Relaxed structures: Cmm2 V2MoO8(010) on P42/nmc HfO2(101)

3 cells of V2MoO8(010) on 2 of HfO2(101), with [100] along [010]; the film is strained by +4.4% and −2.5% in the plane and +0.1% along its normal. The learned potential PET-MAD placed the film on the substrate, for up to three pairs of terminations. DFT then relaxed up to 6 Å on each side of the interface, with the rest of the substrate held and the rest of the film rigid, and the same atoms of each slab alone.

The interface (28 Hf, 9 Mo, 128 O and 18 V atoms), relaxed in r2SCAN+rVV10:
183
Lattice="3.5642 0 0 0 12.53 0 0 0 61.44" pbc="T T F"
O 1.766 5.683 6.676
O 1.766 11.947 6.676
O 0 2.238 6.88
O 0 8.503 6.88
Hf 1.776 1.302 7.511
Hf 1.776 7.567 7.511
Hf 0.012 4.524 7.607
Hf 0.012 10.789 7.607
O 1.786 3.644 8.192
O 1.786 9.909 8.192
O 3.558 0.114 8.436
O 3.558 6.379 8.436
O 1.778 1.509 9.578
O 1.778 7.774 9.578
O 0.002 4.261 9.841
O 0.002 10.527 9.841
Hf 1.781 3.38 10.436
Hf 1.781 9.645 10.436
Hf 0.001 0.277 10.481
Hf 0.001 6.542 10.481
O 1.782 5.679 11.064
O 1.782 11.944 11.064
O 0 2.149 11.331
O 0 8.414 11.331
O 1.782 3.565 12.521
O 1.782 9.83 12.521
O 0 0.022 12.805
O 0 6.287 12.805
Hf 0 2.3 13.396
Hf 1.782 5.433 13.396
Hf 0 8.565 13.396
Hf 1.782 11.698 13.396
O 1.782 1.446 13.986
O 1.782 7.712 13.986
O 0 4.168 14.271
O 0 10.433 14.271
O 1.782 5.593 15.452
O 1.782 11.858 15.452
O 0 2.05 15.736
O 0 8.315 15.736
Hf 1.782 1.196 16.327
Hf 0 4.328 16.327
Hf 1.782 7.461 16.327
Hf 0 10.593 16.327
O 1.782 3.474 16.918
O 1.782 9.739 16.918
O 0 6.196 17.202
O 0 12.461 17.202
O 1.782 1.356 18.383
O 1.782 7.621 18.383
O 0 4.077 18.667
O 0 10.342 18.667
Hf 0 0.091 19.258
Hf 1.782 3.223 19.258
Hf 0 6.356 19.258
Hf 1.782 9.488 19.258
O 1.782 5.502 19.849
O 1.782 11.767 19.849
O 0 1.959 20.133
O 0 8.224 20.133
O 1.767 3.392 21.321
O 1.773 9.668 21.308
O 3.544 6.043 21.605
O 0.03 12.386 21.635
Hf 0.084 2.099 22.185
Hf 1.757 5.256 22.233
Hf 3.53 8.346 22.178
Hf 1.812 11.509 22.214
O 1.751 7.493 22.689
O 1.861 1.307 22.845
O 3.529 10.222 23.049
O 3.559 3.932 23.141
O 1.698 5.461 24.308
O 1.727 11.722 24.28
O 3.509 7.886 24.478
O 0.141 1.77 24.69
Hf 3.494 10.343 25.082
Hf 0.196 4.093 25.16
Hf 1.721 7.313 25.219
Hf 1.956 0.987 25.251
O 1.723 9.413 25.321
O 1.957 3.292 25.662
O 3.365 12.083 26.228
O 3.504 5.902 26.288
O 3.524 9.737 27.231
O 1.908 1.411 27.316
O 0.228 3.324 27.371
O 1.721 7.437 27.35
V 2.215 2.942 27.91
V 2.79 6.275 27.929
V 3.503 11.206 27.931
O 1.854 4.936 28.232
O 1.54 11.651 28.15
O 3.268 6.768 29.543
O 2.642 2.619 29.552
O 3.16 10.777 29.693
O 3.025 0.633 31.386
O 1.143 2.833 31.448
O 2.972 4.777 31.412
Mo 2.99 2.31 31.477
Mo 2.999 6.475 31.459
O 1.274 6.944 31.453
O 2.993 8.798 31.521
Mo 2.975 10.5 31.469
O 1.255 11.065 31.567
O 3.032 2.527 33.344
O 3.032 6.704 33.344
O 3.032 10.88 33.344
O 3.033 0.534 35.04
O 3.033 4.71 35.04
O 3.033 8.887 35.04
V 3.032 2.1 35.059
V 3.032 6.277 35.059
V 3.032 10.453 35.059
O 1.251 2.486 35.488
O 1.251 6.662 35.488
O 1.251 10.839 35.488
O 3.033 2.482 37.059
O 3.033 6.659 37.059
O 3.033 10.836 37.059
O 1.25 0.529 37.497
V 1.251 2.096 37.484
O 1.25 4.706 37.497
V 1.251 6.272 37.484
O 1.25 8.883 37.497
V 1.251 10.449 37.484
O 1.248 2.524 39.2
O 1.248 6.701 39.2
O 1.248 10.877 39.2
O 1.258 0.504 41.077
Mo 1.258 2.175 41.077
O 3.036 2.687 41.079
O 1.258 4.681 41.077
Mo 1.258 6.351 41.077
O 3.036 6.864 41.079
O 1.258 8.858 41.077
Mo 1.258 10.528 41.077
O 3.036 11.04 41.079
O 1.25 2.527 42.954
O 1.25 6.704 42.954
O 1.25 10.88 42.954
O 1.251 0.534 44.65
V 1.25 2.1 44.669
O 1.251 4.71 44.65
V 1.25 6.277 44.669
O 1.251 8.887 44.65
V 1.25 10.453 44.669
O 3.033 2.486 45.098
O 3.033 6.662 45.098
O 3.033 10.839 45.098
O 1.251 2.482 46.669
O 1.251 6.659 46.669
O 1.251 10.836 46.669
O 3.032 0.529 47.107
V 3.033 2.096 47.094
O 3.032 4.706 47.107
V 3.033 6.272 47.094
O 3.032 8.883 47.107
V 3.033 10.449 47.094
O 3.031 2.524 48.809
O 3.031 6.701 48.809
O 3.031 10.877 48.809
O 3.023 0.531 50.686
Mo 3.022 2.211 50.691
O 1.245 2.721 50.69
O 3.023 4.708 50.686
Mo 3.022 6.387 50.691
O 1.245 6.897 50.69
O 3.023 8.884 50.686
Mo 3.022 10.564 50.691
O 1.245 11.074 50.69
O 3.031 2.529 52.575
O 3.031 6.706 52.575
O 3.031 10.883 52.575
V 3.036 2.298 54.302
V 3.036 6.474 54.302
V 3.036 10.651 54.302
O 3.036 0.717 54.467
O 3.036 4.893 54.467
O 3.036 9.07 54.467
O 1.25 2.677 54.739
O 1.25 6.854 54.739
O 1.25 11.03 54.739

The strained slab of Cmm2 V2MoO8(010) alone (9 Mo, 72 O and 18 V atoms), relaxed in r2SCAN+rVV10:
99
Lattice="3.5642 0 0 0 12.53 0 0 0 40.96" pbc="T T F"
O 2.741 11.004 6.596
O 3.002 1.214 6.982
O 1.192 6.978 7.039
O 1.201 3.119 7.075
O 2.972 4.932 7.281
V 3.144 2.781 7.479
V 2.994 6.529 7.476
V 2.78 11.969 7.828
O 1.145 12.338 8.251
O 3.01 6.775 9.147
O 3.073 2.678 9.188
O 2.995 10.749 9.28
O 3.05 0.607 10.994
O 1.266 6.911 10.993
Mo 3.047 2.282 11.1
O 1.271 2.793 11.08
O 3.061 4.786 11.062
Mo 3.064 6.48 11.121
O 3.074 8.765 11.141
Mo 3.089 10.475 11.053
O 1.267 11.026 11.182
O 3.031 2.527 12.965
O 3.031 6.704 12.965
O 3.031 10.88 12.965
O 3.032 0.534 14.661
V 3.031 2.1 14.68
O 3.032 4.71 14.661
V 3.031 6.277 14.68
O 3.032 8.887 14.661
V 3.031 10.453 14.68
O 1.25 2.486 15.109
O 1.25 6.662 15.109
O 1.25 10.839 15.109
O 3.032 2.482 16.68
O 3.032 6.659 16.68
O 3.032 10.836 16.68
O 1.249 0.529 17.118
V 1.25 2.096 17.105
O 1.249 4.706 17.118
V 1.25 6.272 17.105
O 1.249 8.883 17.118
V 1.25 10.449 17.105
O 1.247 2.524 18.82
O 1.247 6.701 18.82
O 1.247 10.877 18.82
O 1.257 0.504 20.698
Mo 1.257 2.175 20.698
O 3.035 2.687 20.7
O 1.257 4.681 20.698
Mo 1.257 6.351 20.698
O 3.035 6.864 20.7
O 1.257 8.858 20.698
Mo 1.257 10.528 20.698
O 3.035 11.04 20.7
O 1.249 2.527 22.575
O 1.249 6.704 22.575
O 1.249 10.88 22.575
O 1.25 0.534 24.271
V 1.249 2.1 24.29
O 1.25 4.71 24.271
V 1.249 6.277 24.29
O 1.25 8.887 24.271
V 1.249 10.453 24.29
O 3.032 2.486 24.719
O 3.032 6.662 24.719
O 3.032 10.839 24.719
O 1.25 2.482 26.29
O 1.25 6.659 26.29
O 1.25 10.836 26.29
O 3.031 0.529 26.728
V 3.032 2.096 26.715
O 3.031 4.706 26.728
V 3.032 6.272 26.715
O 3.031 8.883 26.728
V 3.032 10.449 26.715
O 3.029 2.524 28.43
O 3.029 6.701 28.43
O 3.029 10.877 28.43
O 3.022 0.531 30.307
Mo 3.02 2.211 30.312
O 1.244 2.721 30.311
O 3.022 4.708 30.307
Mo 3.02 6.387 30.312
O 1.244 6.897 30.311
O 3.022 8.884 30.307
Mo 3.02 10.564 30.312
O 1.244 11.074 30.311
O 3.03 2.529 32.196
O 3.03 6.706 32.196
O 3.03 10.883 32.196
V 3.035 2.298 33.923
V 3.035 6.474 33.923
V 3.035 10.651 33.923
O 3.035 0.717 34.088
O 3.035 4.893 34.088
O 3.035 9.07 34.088
O 1.249 2.677 34.359
O 1.249 6.854 34.359
O 1.249 11.03 34.359
